Relaxed structures: LaRh2P2

One point defect at a time was put into LaRh2P2: Rh-on-P antisite; P-on-Rh antisite (site 2 of 2); P interstitial. The perfect cell has 30 atoms. Its lattice was held, and the atoms relaxed.

LaRh2P2 (P3221), relaxed in r2SCAN:
{"group": "P3_221", "cell": {"a": 6.729, "c": 7.08}, "sites": [["La", "3a", 0, 0.6074, "1/3"], ["P", "6c", 0.1192, 0.3419, 0.6177], ["Rh", "3a", 0, 0.1259, "1/3"], ["Rh", "3b", 0, 0.5094, "5/6"]]}

LaRh2P2 (P3221), relaxed in PBEsol:
{"group": "P3_221", "cell": {"a": 6.669, "c": 7.021}, "sites": [["La", "3a", 0, 0.6053, "1/3"], ["P", "6c", 0.1158, 0.3412, 0.62], ["Rh", "3a", 0, 0.1259, "1/3"], ["Rh", "3b", 0, 0.5153, "5/6"]]}

A neutral Rh-on-P antisite in LaRh2P2 (P3221), 30-atom cell, relaxed in r2SCAN:
30
Lattice="6.7294 0 0 -3.3647 5.8278 0 0 0 14.1609" pbc="T T T"
Rh 0.428 0.861 0.06
La 2.259 3.566 0.09
Rh -1.766 4.22 0.309
Rh 3.309 0.226 1.239
P 1.524 1.334 2.041
La -1.383 2.484 2.286
Rh -3.023 5.249 2.448
P 1.408 5.214 2.706
Rh 1.635 3.048 3.567
P 3.636 3.902 4.387
La 2.606 0.043 4.714
Rh 5.784 0.03 4.776
P 0.279 2.011 5.065
Rh 4.997 2.862 5.894
P 4.791 0.719 6.779
Rh 0.39 0.76 7.091
La 2.002 3.525 7.092
P -1.846 4.558 7.384
Rh -0.081 5.766 8.279
P 1.551 1.254 9.123
La 5.412 2.266 9.426
Rh 3.792 5.038 9.417
P 1.486 5.121 9.795
Rh 1.798 2.983 10.577
P 3.779 3.816 11.473
Rh 2.588 5.76 11.792
La -0.67 5.722 11.908
P 0.51 1.915 12.109
Rh 5.147 2.506 12.593
P 4.857 0.655 13.834

A neutral Rh-on-P antisite in LaRh2P2 (P3221), 30-atom cell, relaxed in PBEsol:
30
Lattice="6.669 0 0 -3.3345 5.7755 0 0 0 14.043" pbc="T T T"
Rh 0.427 0.854 0.061
La 2.216 3.527 0.088
Rh -1.763 4.182 0.271
Rh 3.237 0.225 1.225
P 1.492 1.355 2.045
La -1.377 2.469 2.272
Rh -2.991 5.205 2.42
P 1.393 5.194 2.663
Rh 1.631 3.065 3.54
P 3.628 3.873 4.357
La 2.595 0.044 4.676
Rh 5.736 0.031 4.734
P 0.298 1.99 5.014
Rh 4.966 2.802 5.84
P 4.747 0.692 6.737
Rh 0.392 0.751 7.034
La 1.982 3.483 7.034
P -1.842 4.497 7.309
Rh -0.113 5.712 8.209
P 1.526 1.253 9.063
La 5.358 2.253 9.347
Rh 3.76 4.988 9.339
P 1.466 5.093 9.702
Rh 1.798 2.98 10.491
P 3.764 3.782 11.396
Rh 2.559 5.695 11.697
La -0.65 5.668 11.813
P 0.526 1.881 11.994
Rh 5.115 2.457 12.488
P 4.811 0.634 13.741

A neutral P-on-Rh antisite (site 2 of 2) in LaRh2P2 (P3221), 30-atom cell, relaxed in r2SCAN:
{"group": "C2", "cell": {"a": 11.656, "b": 6.729, "c": 14.161, "beta": 90.0}, "sites": [["La", "4c", 0.0014, 0.6106, 0.2463], ["La", "4c", 0.1895, 0.2035, 0.5824], ["La", "4c", 0.198, 0.1988, 0.0844], ["P", "2b", 0, 0.4802, 0.5], ["P", "4c", 0.0598, 0.2829, 0.8934], ["P", "4c", 0.062, 0.2967, 0.3845], ["P", "4c", 0.1019, 0.7623, 0.5552], ["P", "4c", 0.1107, 0.7713, 0.0599], ["P", "4c", 0.1709, 0.9456, 0.7712], ["P", "4c", 0.1712, 0.9482, 0.274], ["Rh", "2a", 0, 0.5118, 0], ["Rh", "4c", 0.0004, 0.1204, 0.2453], ["Rh", "4c", 0.0653, 0.9383, 0.9182], ["Rh", "4c", 0.0669, 0.9507, 0.4167], ["Rh", "4c", 0.2443, 0.2393, 0.8334], ["Rh", "4c", 0.2471, 0.7355, 0.662]]}

A neutral P-on-Rh antisite (site 2 of 2) in LaRh2P2 (P3221), 30-atom cell, relaxed in PBEsol:
{"group": "C2", "cell": {"a": 11.551, "b": 6.669, "c": 14.043, "beta": 90.0}, "sites": [["La", "4c", 0.0015, 0.6092, 0.2461], ["La", "4c", 0.1893, 0.2046, 0.5823], ["La", "4c", 0.1989, 0.2001, 0.0843], ["P", "2b", 0, 0.4843, 0.5], ["P", "4c", 0.0582, 0.2845, 0.8948], ["P", "4c", 0.0613, 0.2968, 0.3844], ["P", "4c", 0.1022, 0.7629, 0.5554], ["P", "4c", 0.1124, 0.774, 0.0614], ["P", "4c", 0.1701, 0.9423, 0.77], ["P", "4c", 0.1715, 0.9456, 0.2729], ["Rh", "2a", 0, 0.5193, 0], ["Rh", "4c", 0.0007, 0.1209, 0.2449], ["Rh", "4c", 0.0654, 0.9381, 0.9184], ["Rh", "4c", 0.0672, 0.9507, 0.4163], ["Rh", "4c", 0.2412, 0.2362, 0.8331], ["Rh", "4c", 0.2488, 0.7321, 0.6614]]}

A neutral P interstitial in LaRh2P2 (P3221), 30-atom cell, relaxed in r2SCAN:
31
Lattice="6.7294 0 0 -3.3647 5.8278 0 0 0 14.1609" pbc="T T T"
P -1.738 4.385 0.208
Rh 0.032 5.57 0.988
P 1.617 1.05 1.771
Rh 3.81 4.928 2.225
La -0.967 2.291 2.329
P 2.96 2.507 2.602
P 1.505 5.264 2.689
Rh 1.534 3.478 4.101
P 3.791 4.046 4.484
La 2.63 0.271 4.578
Rh 5.886 0.144 4.75
P 0.293 2.069 5.184
Rh 5.028 2.881 5.987
P 4.77 0.732 6.729
Rh 0.36 0.811 7.128
La 2.01 3.6 7.142
P -1.844 4.627 7.398
Rh 3.264 0.058 8.257
P 1.519 1.311 9.117
La 5.386 2.323 9.41
Rh -2.945 5.101 9.416
P 1.455 5.155 9.728
Rh 1.665 3.012 10.582
P 3.7 3.814 11.39
La -0.701 5.788 11.733
Rh 2.502 5.813 11.715
P 0.36 1.945 12.09
Rh 5.037 2.719 12.862
P 4.916 0.603 13.758
Rh 0.505 0.569 14.002
La 2.108 3.432 14.053

A neutral P interstitial in LaRh2P2 (P3221), 30-atom cell, relaxed in PBEsol:
31
Lattice="6.669 0 0 -3.3345 5.7755 0 0 0 14.043" pbc="T T T"
P -1.735 4.344 0.2
Rh -0.008 5.551 0.992
P 1.578 1.086 1.787
Rh 3.772 4.887 2.199
La -0.943 2.287 2.316
P 2.978 2.519 2.576
P 1.486 5.232 2.649
Rh 1.511 3.451 4.057
P 3.765 4 4.444
La 2.607 0.274 4.526
Rh 5.823 0.135 4.706
P 0.305 2.031 5.137
Rh 4.983 2.815 5.925
P 4.717 0.692 6.684
Rh 0.357 0.791 7.073
La 1.984 3.55 7.08
P -1.844 4.558 7.313
Rh 3.193 0.043 8.19
P 1.493 1.311 9.059
La 5.33 2.31 9.33
Rh 3.755 5.046 9.339
P 1.441 5.126 9.627
Rh 1.677 3.017 10.498
P 3.692 3.786 11.318
La -0.676 5.738 11.637
Rh 2.482 5.76 11.616
P 0.378 1.926 11.971
Rh 5.017 2.675 12.762
P 4.873 0.584 13.664
Rh 0.505 0.569 13.886
La 2.078 3.396 13.939
